Relaxed structures from a DFT study of Zr on Mo's site in free-standing monolayer 2H-MoS2

They can include metastable forms and reference structures, such as a clean host or a free molecule. Learned potentials proposed many of the starting structures, and made any amorphous part.

A slab (Mo35S72Zr, charge +2, net moment 2 μB), relaxed in r2SCAN+rVV10:
108
Lattice="19.0338 0 0 -9.5169 16.4837 0 0 0 19" pbc="T T F"
S 6.357 1.837 7.944
S 9.516 1.835 7.94
S 12.68 1.84 7.944
S 0 1.972 7.934
S -1.602 4.649 7.942
S 1.606 4.646 7.938
S 4.768 4.585 7.943
S 7.935 4.583 7.942
S 11.102 4.581 7.944
S 14.265 4.584 7.944
S -3.176 7.345 7.94
S 3.179 7.345 7.94
S 6.35 7.324 7.94
S 9.516 7.322 7.943
S 12.687 7.327 7.94
S 0.001 7.354 7.939
S -4.746 10.06 7.939
S -1.58 10.078 7.939
S 1.584 10.076 7.939
S 4.747 10.06 7.94
S 7.932 10.064 7.943
S 11.105 10.062 7.944
S -6.292 12.773 7.937
S -3.147 12.807 7.94
S 0 12.815 7.939
S 3.149 12.808 7.939
S 6.298 12.771 7.938
S -7.804 15.496 7.93
S -4.69 15.548 7.937
S 4.69 15.548 7.943
S 7.81 15.499 7.934
S -1.567 15.566 7.939
S 1.569 15.564 7.94
S 3.175 1.83 7.959
S 15.866 1.83 7.96
S 9.52 12.821 7.96
Mo 6.375 0 9.501
Mo 9.52 0.002 9.501
Mo 12.656 0.008 9.501
Mo 4.766 2.75 9.5
Mo 11.094 2.748 9.501
Mo 14.28 2.746 9.501
Mo -1.599 2.844 9.5
Mo 1.597 2.84 9.5
Mo 7.939 2.754 9.501
Mo 0.006 5.533 9.501
Mo 3.192 5.524 9.501
Mo 6.348 5.498 9.501
Mo 9.52 5.494 9.501
Mo 12.685 5.504 9.501
Mo 15.839 5.522 9.501
Mo -4.758 8.241 9.501
Mo 4.764 8.24 9.501
Mo 7.931 8.239 9.501
Mo 11.103 8.233 9.501
Mo -1.586 8.259 9.501
Mo 1.587 8.254 9.501
Mo -6.328 10.964 9.501
Mo -3.163 10.98 9.501
Mo 0.004 10.988 9.501
Mo 3.163 10.984 9.501
Mo 6.33 10.959 9.501
Mo 9.52 10.983 9.501
Mo -7.855 13.67 9.5
Mo -4.723 13.717 9.501
Mo -1.572 13.735 9.501
Mo 1.572 13.73 9.501
Mo 4.729 13.714 9.501
Mo 7.857 13.682 9.5
Mo 6.256 16.448 9.5
Zr -9.505 16.478 9.5
Mo -6.249 16.453 9.5
S 3.175 1.83 11.041
S 15.866 1.83 11.041
S 9.52 12.821 11.041
S 6.356 1.837 11.058
S 9.516 1.835 11.062
S 12.681 1.84 11.058
S 0 1.972 11.066
S -1.602 4.649 11.059
S 1.606 4.646 11.063
S 4.768 4.584 11.059
S 7.935 4.583 11.06
S 11.102 4.581 11.058
S 14.265 4.584 11.058
S -3.176 7.345 11.062
S 3.179 7.345 11.062
S 6.35 7.324 11.062
S 9.516 7.322 11.06
S 12.687 7.327 11.062
S 0.001 7.354 11.063
S -4.746 10.06 11.063
S -1.58 10.078 11.063
S 1.584 10.076 11.064
S 4.747 10.06 11.062
S 7.932 10.064 11.059
S 11.105 10.062 11.058
S -6.293 12.774 11.064
S -3.147 12.807 11.062
S 0 12.815 11.063
S 3.15 12.808 11.063
S 6.298 12.772 11.063
S -7.804 15.496 11.07
S -4.691 15.548 11.064
S 4.691 15.548 11.059
S 7.811 15.499 11.066
S -1.568 15.566 11.063
S 1.569 15.564 11.062

A slab (Mo35S72Zr, charge +2), relaxed in r2SCAN+rVV10:
108
Lattice="19.0338 0 0 -9.5169 16.4837 0 0 0 19" pbc="T T F"
S 6.355 1.84 7.944
S 9.522 1.833 7.942
S 12.675 1.833 7.944
S 0.009 1.978 7.934
S -1.609 4.647 7.942
S 4.772 4.582 7.944
S 7.932 4.579 7.945
S 11.101 4.584 7.944
S 14.267 4.582 7.946
S 1.602 4.661 7.934
S -3.178 7.349 7.939
S 3.177 7.345 7.941
S 6.349 7.329 7.941
S 9.521 7.32 7.943
S 12.683 7.322 7.942
S 0.002 7.355 7.939
S -4.741 10.056 7.939
S -1.583 10.075 7.941
S 1.583 10.08 7.94
S 4.748 10.059 7.94
S 7.925 10.059 7.943
S 11.103 10.064 7.946
S -6.298 12.767 7.943
S -3.145 12.807 7.94
S 0.005 12.813 7.94
S 3.145 12.804 7.939
S 6.301 12.777 7.948
S -7.797 15.502 7.932
S -4.678 15.539 7.935
S 4.697 15.549 7.948
S 7.808 15.498 7.934
S -1.567 15.561 7.942
S 1.57 15.565 7.941
S 3.161 1.825 7.962
S 15.862 1.843 7.956
S 9.527 12.812 7.954
Zr 0.008 -0.001 9.494
Mo 6.378 0.006 9.501
Mo 9.515 0 9.503
Mo 12.657 0.002 9.503
Mo 4.752 2.742 9.499
Mo 7.943 2.746 9.502
Mo 14.268 2.744 9.502
Mo -1.607 2.833 9.499
Mo 11.099 2.754 9.504
Mo 1.597 2.865 9.497
Mo -3.191 5.53 9.502
Mo -0.003 5.535 9.5
Mo 3.195 5.519 9.5
Mo 6.35 5.504 9.502
Mo 9.514 5.492 9.503
Mo 12.686 5.497 9.503
Mo 4.758 8.239 9.502
Mo 7.936 8.234 9.502
Mo 11.103 8.237 9.503
Mo 14.271 8.239 9.503
Mo -1.585 8.253 9.503
Mo 1.588 8.261 9.502
Mo -6.322 10.954 9.502
Mo -3.162 10.983 9.503
Mo -0.002 10.987 9.504
Mo 3.165 10.981 9.503
Mo 6.33 10.959 9.502
Mo 9.511 10.981 9.501
Mo -7.871 13.676 9.499
Mo -4.724 13.712 9.501
Mo -1.568 13.727 9.503
Mo 1.576 13.732 9.504
Mo 4.718 13.712 9.503
Mo 7.878 13.691 9.5
Mo -6.237 16.433 9.498
Mo 6.276 16.457 9.5
S 3.16 1.825 11.034
S 15.863 1.843 11.045
S 9.528 12.812 11.045
S 6.353 1.84 11.058
S 9.521 1.833 11.064
S 12.676 1.833 11.062
S 0.009 1.974 11.059
S -1.608 4.645 11.059
S 4.771 4.58 11.057
S 7.931 4.579 11.06
S 11.101 4.584 11.063
S 14.269 4.581 11.058
S 1.602 4.658 11.064
S -3.178 7.348 11.066
S 3.177 7.343 11.062
S 6.349 7.328 11.063
S 9.521 7.32 11.062
S 12.683 7.322 11.064
S 0.002 7.353 11.064
S -4.742 10.056 11.066
S -1.584 10.074 11.066
S 1.583 10.079 11.066
S 4.749 10.059 11.065
S 7.926 10.06 11.061
S 11.103 10.065 11.058
S -6.3 12.769 11.058
S -3.147 12.808 11.065
S 0.004 12.813 11.067
S 3.146 12.805 11.068
S 6.303 12.778 11.055
S -7.8 15.504 11.061
S -4.681 15.54 11.065
S 7.813 15.501 11.062
S -1.569 15.562 11.063
S 1.57 15.565 11.066
S 4.7 15.55 11.056

A slab (Mo35S72Zr), relaxed in r2SCAN+rVV10:
108
Lattice="19.0338 0 0 -9.5169 16.4837 0 0 0 19" pbc="T T F"
S 6.355 1.835 7.945
S 9.518 1.835 7.943
S 12.684 1.835 7.945
S 0 1.971 7.93
S -1.599 4.643 7.943
S 1.604 4.635 7.945
S 4.766 4.585 7.945
S 7.935 4.581 7.943
S 11.102 4.581 7.944
S 14.271 4.584 7.944
S -3.175 7.344 7.94
S 3.177 7.343 7.939
S 6.348 7.325 7.944
S 9.518 7.324 7.944
S 12.688 7.325 7.943
S 0.002 7.352 7.939
S -4.744 10.062 7.94
S -1.58 10.076 7.94
S 1.583 10.076 7.94
S 4.746 10.061 7.94
S 7.931 10.066 7.945
S 11.105 10.066 7.945
S -6.294 12.776 7.943
S -3.148 12.809 7.939
S 0.001 12.816 7.94
S 3.149 12.807 7.939
S 6.297 12.775 7.942
S -7.81 15.497 7.931
S 4.695 15.549 7.942
S 7.812 15.498 7.935
S -4.7 15.556 7.945
S -1.568 15.563 7.939
S 1.569 15.563 7.94
S 3.18 1.835 7.954
S 15.865 1.831 7.96
S 9.519 12.824 7.96
Zr 0.009 0.006 9.5
Mo 9.517 0 9.5
Mo 11.101 2.75 9.5
Mo 14.274 2.75 9.5
Mo -1.595 2.832 9.5
Mo 1.608 2.815 9.5
Mo 4.765 2.751 9.5
Mo 7.937 2.751 9.5
Mo -3.186 5.524 9.5
Mo 0.003 5.536 9.5
Mo 3.188 5.526 9.5
Mo 6.351 5.497 9.5
Mo 9.518 5.495 9.5
Mo 12.687 5.497 9.5
Mo -4.757 8.242 9.5
Mo 4.759 8.242 9.5
Mo 7.932 8.238 9.5
Mo 11.104 8.238 9.5
Mo -1.585 8.255 9.5
Mo 1.589 8.254 9.5
Mo -6.325 10.962 9.5
Mo -3.16 10.983 9.5
Mo 0.001 10.989 9.5
Mo 3.163 10.982 9.5
Mo 6.327 10.961 9.5
Mo 9.519 10.986 9.5
Mo -7.861 13.685 9.5
Mo -4.721 13.717 9.5
Mo -1.573 13.732 9.5
Mo 1.576 13.731 9.5
Mo 4.722 13.715 9.5
Mo 7.863 13.682 9.5
Mo -6.275 16.469 9.5
Mo -3.137 16.481 9.5
Mo 3.14 16.482 9.5
Mo 6.264 16.453 9.5
S 3.18 1.835 11.046
S 15.865 1.83 11.04
S 9.519 12.823 11.04
S 6.355 1.834 11.055
S 9.518 1.835 11.057
S 12.684 1.835 11.056
S 0 1.971 11.07
S -1.599 4.643 11.057
S 1.604 4.635 11.055
S 4.766 4.585 11.055
S 7.935 4.581 11.057
S 11.102 4.58 11.056
S 14.271 4.584 11.056
S -3.175 7.344 11.06
S 3.177 7.343 11.061
S 6.348 7.325 11.057
S 9.518 7.324 11.056
S 12.688 7.325 11.057
S 0.002 7.352 11.061
S -4.744 10.061 11.06
S -1.58 10.076 11.06
S 1.583 10.076 11.06
S 4.746 10.061 11.061
S 7.931 10.066 11.055
S 11.105 10.066 11.056
S -6.294 12.777 11.058
S -3.148 12.809 11.061
S 0.001 12.816 11.06
S 3.149 12.807 11.061
S 6.297 12.775 11.059
S -7.81 15.497 11.069
S 4.696 15.549 11.059
S 7.812 15.499 11.065
S -4.7 15.555 11.055
S -1.568 15.563 11.061
S 1.569 15.563 11.061

A slab (Mo35S72Zr, net moment 2 μB), relaxed in r2SCAN+rVV10:
108
Lattice="19.0338 0 0 -9.5169 16.4837 0 0 0 19" pbc="T T F"
S 3.184 1.837 7.949
S 6.354 1.833 7.945
S 9.517 1.834 7.944
S 12.685 1.835 7.946
S -0.006 1.961 7.916
S -1.596 4.637 7.939
S 1.603 4.62 7.946
S 4.765 4.586 7.945
S 7.935 4.58 7.943
S 11.102 4.58 7.945
S 14.271 4.585 7.943
S -3.173 7.341 7.942
S 0.003 7.347 7.94
S 3.176 7.339 7.94
S 6.347 7.324 7.944
S 9.518 7.324 7.945
S 12.69 7.326 7.943
S -4.746 10.064 7.942
S -1.58 10.076 7.94
S 1.583 10.074 7.941
S 4.748 10.061 7.941
S 7.933 10.067 7.945
S 11.106 10.067 7.943
S -6.296 12.781 7.937
S -3.152 12.811 7.94
S 0 12.817 7.941
S 3.153 12.809 7.941
S 6.298 12.778 7.934
S -7.82 15.496 7.915
S 4.7 15.549 7.935
S 7.818 15.502 7.923
S -4.713 15.561 7.945
S -1.572 15.564 7.94
S 1.571 15.564 7.941
S 15.864 1.827 7.962
S 9.516 12.827 7.964
Zr 0.013 0.005 9.499
Mo 3.229 -0.001 9.5
Mo 9.517 0 9.501
Mo 11.1 2.748 9.5
Mo -1.589 2.831 9.5
Mo 1.611 2.793 9.5
Mo 4.767 2.752 9.5
Mo 7.936 2.751 9.501
Mo 14.274 2.753 9.5
Mo -3.184 5.518 9.5
Mo 0.002 5.529 9.5
Mo 3.185 5.521 9.5
Mo 6.351 5.496 9.501
Mo 9.518 5.495 9.501
Mo 12.688 5.497 9.5
Mo -4.757 8.242 9.501
Mo 4.759 8.241 9.501
Mo 7.931 8.238 9.501
Mo 11.105 8.239 9.501
Mo -1.584 8.253 9.5
Mo 1.588 8.251 9.501
Mo -6.33 10.967 9.5
Mo -3.16 10.984 9.501
Mo 0.002 10.989 9.501
Mo 3.164 10.982 9.501
Mo 6.329 10.967 9.5
Mo 9.521 10.985 9.5
Mo -7.853 13.689 9.5
Mo -4.727 13.72 9.5
Mo -1.576 13.733 9.501
Mo 1.576 13.732 9.5
Mo 4.731 13.72 9.5
Mo 7.853 13.676 9.5
Mo -3.143 16.48 9.501
Mo 3.145 16.48 9.5
Mo 6.256 16.451 9.5
S 15.864 1.827 11.038
S 9.516 12.827 11.037
S 3.184 1.837 11.052
S 6.354 1.833 11.056
S 9.517 1.834 11.058
S 12.685 1.835 11.055
S -0.006 1.96 11.084
S -1.596 4.637 11.061
S 1.603 4.619 11.055
S 4.765 4.586 11.056
S 7.935 4.58 11.058
S 11.102 4.58 11.057
S 14.271 4.584 11.058
S -3.173 7.34 11.059
S 0.003 7.347 11.061
S 3.176 7.339 11.061
S 6.347 7.324 11.058
S 9.518 7.324 11.057
S 12.69 7.326 11.058
S -4.746 10.064 11.059
S -1.58 10.076 11.061
S 1.583 10.074 11.06
S 4.748 10.062 11.06
S 7.933 10.067 11.056
S 11.106 10.067 11.058
S -6.296 12.781 11.063
S -3.152 12.812 11.061
S 0 12.817 11.06
S 3.153 12.809 11.059
S 6.298 12.778 11.067
S -7.821 15.496 11.085
S 4.7 15.549 11.066
S 7.819 15.502 11.077
S -4.714 15.561 11.056
S -1.572 15.564 11.062
S 1.571 15.564 11.06

A slab (Mo35S72Zr, charge +1, net moment 1 μB), relaxed in r2SCAN+rVV10:
108
Lattice="19.0338 0 0 -9.5169 16.4837 0 0 0 19" pbc="T T F"
S 6.356 1.836 7.946
S 9.521 1.833 7.944
S 12.681 1.834 7.946
S 0.005 1.968 7.93
S -1.601 4.64 7.943
S 1.604 4.642 7.939
S 4.77 4.584 7.944
S 7.937 4.578 7.945
S 11.102 4.579 7.945
S 14.269 4.584 7.946
S -3.176 7.342 7.942
S 3.18 7.341 7.942
S 6.349 7.323 7.943
S 9.52 7.321 7.946
S 12.689 7.321 7.944
S 0.003 7.352 7.941
S -4.743 10.058 7.942
S -1.579 10.073 7.942
S 1.584 10.075 7.941
S 4.75 10.059 7.942
S 7.932 10.06 7.945
S 11.105 10.061 7.947
S -6.291 12.77 7.938
S -3.147 12.806 7.943
S 0.003 12.814 7.942
S 3.151 12.805 7.942
S 6.298 12.773 7.94
S -7.804 15.494 7.927
S -4.688 15.546 7.937
S 4.698 15.549 7.944
S 7.815 15.495 7.93
S -1.565 15.562 7.942
S 1.57 15.562 7.942
S 3.177 1.825 7.961
S 15.861 1.831 7.96
S 9.524 12.819 7.961
Mo 9.519 0 9.503
Mo 12.658 -0.001 9.503
Mo 4.765 2.75 9.501
Mo 7.94 2.747 9.503
Mo 11.101 2.749 9.503
Mo 14.273 2.748 9.502
Mo -1.6 2.831 9.501
Mo 1.601 2.838 9.5
Mo -3.187 5.521 9.502
Mo 0.004 5.532 9.501
Mo 3.191 5.518 9.501
Mo 6.352 5.496 9.502
Mo 9.519 5.493 9.503
Mo 12.687 5.495 9.503
Mo -4.758 8.24 9.503
Mo 4.762 8.239 9.502
Mo 7.933 8.234 9.503
Mo 11.107 8.233 9.503
Mo -1.585 8.252 9.503
Mo 1.59 8.253 9.502
Mo -6.326 10.96 9.502
Mo -3.16 10.979 9.503
Mo 0.002 10.988 9.503
Mo 3.164 10.979 9.503
Mo 6.334 10.96 9.502
Mo 9.517 10.982 9.502
Mo -7.852 13.669 9.501
Mo -4.725 13.717 9.502
Mo -1.571 13.73 9.503
Mo 1.578 13.73 9.503
Mo 4.727 13.714 9.502
Mo 7.86 13.679 9.501
Mo -6.247 16.448 9.5
Zr -9.507 16.478 9.499
Mo -3.138 16.482 9.502
Mo 6.266 16.453 9.501
S 3.176 1.825 11.04
S 15.862 1.831 11.043
S 9.524 12.82 11.041
S 6.355 1.836 11.058
S 9.52 1.834 11.062
S 12.682 1.834 11.06
S 0.005 1.966 11.07
S -1.6 4.639 11.06
S 1.604 4.641 11.063
S 4.77 4.583 11.059
S 7.936 4.578 11.06
S 11.102 4.579 11.061
S 14.27 4.583 11.059
S -3.175 7.342 11.064
S 3.18 7.34 11.062
S 6.349 7.323 11.061
S 9.52 7.321 11.06
S 12.689 7.321 11.062
S 0.003 7.35 11.063
S -4.744 10.059 11.064
S -1.579 10.073 11.064
S 1.584 10.074 11.064
S 4.75 10.059 11.063
S 7.932 10.061 11.06
S 11.104 10.061 11.058
S -6.292 12.771 11.065
S -3.148 12.806 11.063
S 0.003 12.814 11.064
S 3.152 12.805 11.064
S 6.299 12.773 11.064
S -7.805 15.495 11.073
S -4.689 15.547 11.065
S 4.699 15.549 11.06
S 7.816 15.496 11.071
S -1.566 15.562 11.064
S 1.571 15.562 11.064

A slab (Mo35S72Zr, charge +1, net moment 3 μB), relaxed in r2SCAN+rVV10:
108
Lattice="19.0338 0 0 -9.5169 16.4837 0 0 0 19" pbc="T T F"
S 6.354 1.836 7.942
S 9.518 1.834 7.939
S 12.681 1.836 7.941
S 0.001 1.964 7.919
S -1.6 4.638 7.934
S 1.602 4.638 7.935
S 4.768 4.583 7.943
S 7.935 4.58 7.942
S 11.101 4.58 7.942
S 14.268 4.584 7.942
S -3.176 7.34 7.939
S 0.001 7.348 7.94
S 3.178 7.34 7.94
S 6.348 7.324 7.94
S 9.518 7.322 7.942
S 12.688 7.324 7.939
S -4.747 10.061 7.939
S -1.581 10.075 7.938
S 1.584 10.075 7.938
S 4.749 10.061 7.939
S 7.932 10.062 7.942
S 11.104 10.062 7.942
S -6.299 12.778 7.933
S -3.152 12.809 7.939
S 0.001 12.816 7.938
S 3.154 12.809 7.939
S 6.301 12.778 7.933
S -7.814 15.501 7.918
S 7.817 15.502 7.918
S -4.698 15.55 7.934
S -1.57 15.564 7.939
S 1.572 15.564 7.939
S 4.701 15.55 7.933
S 3.172 1.831 7.961
S 15.863 1.831 7.96
S 9.518 12.821 7.959
Zr 0.001 -0.001 9.5
Mo 6.372 0 9.5
Mo 9.518 0.002 9.499
Mo 12.663 0 9.498
Mo 7.938 2.748 9.499
Mo 11.098 2.748 9.498
Mo -1.6 2.84 9.5
Mo 1.602 2.84 9.501
Mo 4.766 2.751 9.5
Mo 14.269 2.751 9.499
Mo -3.185 5.517 9.499
Mo 0.001 5.525 9.5
Mo 3.187 5.517 9.5
Mo 6.35 5.498 9.499
Mo 9.518 5.494 9.499
Mo 12.686 5.498 9.499
Mo 4.761 8.24 9.499
Mo 7.93 8.235 9.499
Mo 11.105 8.235 9.499
Mo 14.274 8.24 9.499
Mo -1.587 8.253 9.499
Mo 1.589 8.253 9.5
Mo -6.331 10.965 9.499
Mo -3.162 10.981 9.499
Mo 0.001 10.988 9.499
Mo 3.164 10.981 9.499
Mo 6.333 10.965 9.499
Mo 9.518 10.981 9.499
Mo -7.857 13.676 9.499
Mo -4.731 13.721 9.499
Mo -1.574 13.732 9.499
Mo 1.576 13.732 9.499
Mo 4.733 13.721 9.499
Mo 7.859 13.676 9.499
Mo -6.255 16.45 9.5
Mo 6.258 16.45 9.499
S 3.173 1.831 11.04
S 15.863 1.831 11.039
S 9.518 12.82 11.04
S 6.355 1.836 11.057
S 9.518 1.834 11.058
S 12.681 1.836 11.056
S 0.001 1.964 11.082
S -1.6 4.638 11.066
S 1.601 4.638 11.066
S 4.768 4.584 11.057
S 7.935 4.58 11.056
S 11.101 4.58 11.056
S 14.267 4.584 11.057
S -3.177 7.34 11.059
S 0.001 7.348 11.059
S 3.178 7.341 11.06
S 6.348 7.324 11.059
S 9.518 7.322 11.056
S 12.688 7.324 11.058
S -4.747 10.061 11.058
S -1.581 10.075 11.06
S 1.583 10.075 11.06
S 4.75 10.062 11.059
S 7.932 10.063 11.056
S 11.104 10.062 11.056
S -6.299 12.778 11.065
S -3.152 12.809 11.058
S 0.001 12.816 11.06
S 3.154 12.809 11.058
S 6.301 12.778 11.064
S -7.814 15.5 11.081
S -4.698 15.55 11.066
S 7.817 15.501 11.081
S -1.57 15.564 11.059
S 1.572 15.564 11.058
S 4.7 15.55 11.065

A slab (Mo35S72Zr, charge +1, net moment 3 μB), relaxed in HSE06:
108
Lattice="18.902 0 0 -9.451 16.3696 0 0 0 19" pbc="T T F"
S 9.451 1.822 7.948
S 12.592 1.824 7.95
S 0 1.959 7.925
S -1.59 4.61 7.939
S 1.59 4.61 7.939
S -3.155 7.29 7.948
S 0 7.299 7.948
S 3.156 7.29 7.948
S 6.303 7.274 7.948
S 12.599 7.274 7.948
S -4.715 9.992 7.948
S -1.571 10.006 7.947
S 1.572 10.006 7.947
S 4.716 9.992 7.948
S -6.253 12.688 7.939
S -3.13 12.72 7.949
S 0 12.728 7.947
S 3.13 12.72 7.948
S 6.253 12.688 7.939
S -7.754 15.39 7.925
S -4.663 15.441 7.939
S 4.664 15.441 7.939
S 7.755 15.39 7.925
S -1.56 15.457 7.948
S 1.56 15.457 7.948
S 3.151 1.819 7.971
S 6.31 1.824 7.95
S 15.751 1.819 7.971
S 7.879 4.549 7.951
S 11.023 4.549 7.951
S 4.735 4.553 7.95
S 14.167 4.553 7.95
S 9.451 7.272 7.951
S 7.875 9.993 7.95
S 11.027 9.993 7.95
S 9.451 12.731 7.971
Zr 0.001 0 9.5
Mo 6.327 0 9.5
Mo 9.451 0.003 9.5
Mo 12.575 0 9.499
Mo 4.736 2.734 9.5
Mo 7.881 2.73 9.5
Mo 11.021 2.73 9.499
Mo 14.166 2.734 9.499
Mo -1.592 2.831 9.5
Mo 1.592 2.831 9.5
Mo -3.163 5.479 9.5
Mo 0 5.488 9.5
Mo 3.163 5.479 9.5
Mo 6.305 5.46 9.5
Mo 9.451 5.457 9.5
Mo 12.597 5.46 9.5
Mo -1.577 8.196 9.5
Mo 1.577 8.196 9.5
Mo 4.728 8.183 9.5
Mo 7.875 8.179 9.5
Mo 11.027 8.179 9.5
Mo 14.174 8.183 9.5
Mo -6.287 10.891 9.5
Mo -3.141 10.905 9.5
Mo 0 10.913 9.5
Mo 3.142 10.905 9.5
Mo 6.287 10.89 9.5
Mo 9.451 10.901 9.5
Mo -7.795 13.575 9.5
Mo -4.698 13.625 9.5
Mo -1.564 13.637 9.5
Mo 1.564 13.637 9.5
Mo 4.698 13.625 9.5
Mo 7.795 13.575 9.5
Mo -6.203 16.332 9.5
Mo 6.203 16.332 9.499
S 3.151 1.819 11.029
S 6.31 1.824 11.049
S 12.591 1.824 11.049
S 15.751 1.819 11.029
S 7.879 4.549 11.049
S 11.023 4.549 11.048
S 4.735 4.553 11.049
S 14.167 4.553 11.049
S 9.451 7.272 11.049
S 7.875 9.993 11.049
S 11.027 9.993 11.049
S 9.451 12.731 11.029
S 9.451 1.822 11.051
S 0 1.959 11.075
S -1.589 4.61 11.061
S 1.59 4.61 11.061
S -3.155 7.29 11.051
S 0 7.299 11.051
S 3.156 7.29 11.051
S 6.303 7.274 11.051
S 12.599 7.274 11.051
S -4.715 9.992 11.051
S -1.571 10.006 11.052
S 1.572 10.006 11.052
S 4.716 9.992 11.051
S -6.253 12.688 11.061
S -3.13 12.72 11.051
S 0 12.728 11.052
S 3.13 12.72 11.051
S 6.253 12.688 11.061
S -7.754 15.39 11.075
S -4.663 15.441 11.061
S 4.664 15.441 11.06
S 7.755 15.39 11.074
S -1.56 15.457 11.051
S 1.56 15.457 11.051

A slab (Mo35S72Zr, charge +1, net moment 1 μB), relaxed in HSE06:
108
Lattice="18.902 0 0 -9.451 16.3696 0 0 0 19" pbc="T T F"
S 9.451 1.822 7.949
S 12.591 1.823 7.949
S 0.001 1.966 7.931
S -1.591 4.615 7.94
S 1.592 4.615 7.941
S -3.155 7.291 7.947
S 0.001 7.3 7.949
S 3.157 7.291 7.948
S 6.304 7.273 7.949
S 12.598 7.274 7.948
S -4.713 9.99 7.947
S -1.571 10.005 7.947
S 1.572 10.005 7.947
S 4.714 9.989 7.947
S -6.251 12.685 7.944
S -3.127 12.719 7.947
S 0 12.726 7.946
S 3.128 12.718 7.947
S 6.253 12.685 7.943
S -7.75 15.389 7.934
S -4.659 15.44 7.942
S 4.661 15.44 7.94
S 7.753 15.39 7.932
S -1.558 15.457 7.948
S 1.559 15.457 7.947
S 3.149 1.822 7.972
S 6.311 1.823 7.95
S 15.754 1.823 7.97
S 7.879 4.549 7.951
S 11.023 4.549 7.95
S 4.736 4.552 7.952
S 14.167 4.553 7.951
S 9.451 7.271 7.95
S 7.875 9.992 7.95
S 11.028 9.992 7.95
S 9.452 12.728 7.968
Zr 0.002 0.008 9.499
Mo 6.33 0 9.5
Mo 9.452 0.002 9.499
Mo 12.573 0.001 9.498
Mo 4.736 2.732 9.501
Mo 7.881 2.73 9.5
Mo 11.021 2.73 9.499
Mo 14.167 2.731 9.499
Mo -1.596 2.835 9.5
Mo 1.596 2.835 9.501
Mo -3.164 5.482 9.499
Mo 0 5.49 9.5
Mo 3.164 5.482 9.501
Mo 6.306 5.46 9.5
Mo 9.451 5.456 9.5
Mo 12.596 5.46 9.499
Mo -1.577 8.196 9.5
Mo 1.578 8.196 9.5
Mo 4.728 8.183 9.5
Mo 7.876 8.179 9.5
Mo 11.026 8.179 9.499
Mo 14.175 8.183 9.499
Mo -6.284 10.885 9.499
Mo -3.14 10.905 9.5
Mo 0.001 10.912 9.5
Mo 3.142 10.905 9.5
Mo 6.286 10.885 9.499
Mo 9.451 10.904 9.499
Mo -7.8 13.576 9.5
Mo -4.692 13.623 9.5
Mo -1.563 13.636 9.5
Mo 1.564 13.636 9.499
Mo 4.693 13.623 9.499
Mo 7.802 13.577 9.499
Mo -6.205 16.33 9.501
Mo 6.207 16.33 9.498
S 3.149 1.822 11.03
S 12.591 1.823 11.049
S 15.754 1.822 11.028
S 7.88 4.549 11.049
S 11.023 4.549 11.048
S 4.736 4.552 11.049
S 14.167 4.552 11.048
S 9.451 7.271 11.049
S 7.875 9.992 11.049
S 11.028 9.992 11.049
S 9.451 12.729 11.031
S 6.312 1.823 11.051
S 9.452 1.822 11.05
S 0 1.965 11.069
S -1.591 4.615 11.06
S 1.591 4.615 11.061
S -3.156 7.291 11.052
S 0 7.3 11.052
S 3.157 7.292 11.053
S 6.305 7.274 11.051
S 12.598 7.273 11.05
S -4.713 9.99 11.052
S -1.571 10.006 11.052
S 1.572 10.006 11.053
S 4.715 9.99 11.052
S -6.251 12.684 11.055
S -3.127 12.718 11.052
S 0.001 12.727 11.052
S 3.129 12.719 11.051
S 6.252 12.685 11.054
S -7.751 15.389 11.067
S -4.659 15.439 11.059
S 4.661 15.44 11.056
S 7.753 15.39 11.065
S -1.558 15.456 11.052
S 1.56 15.457 11.051
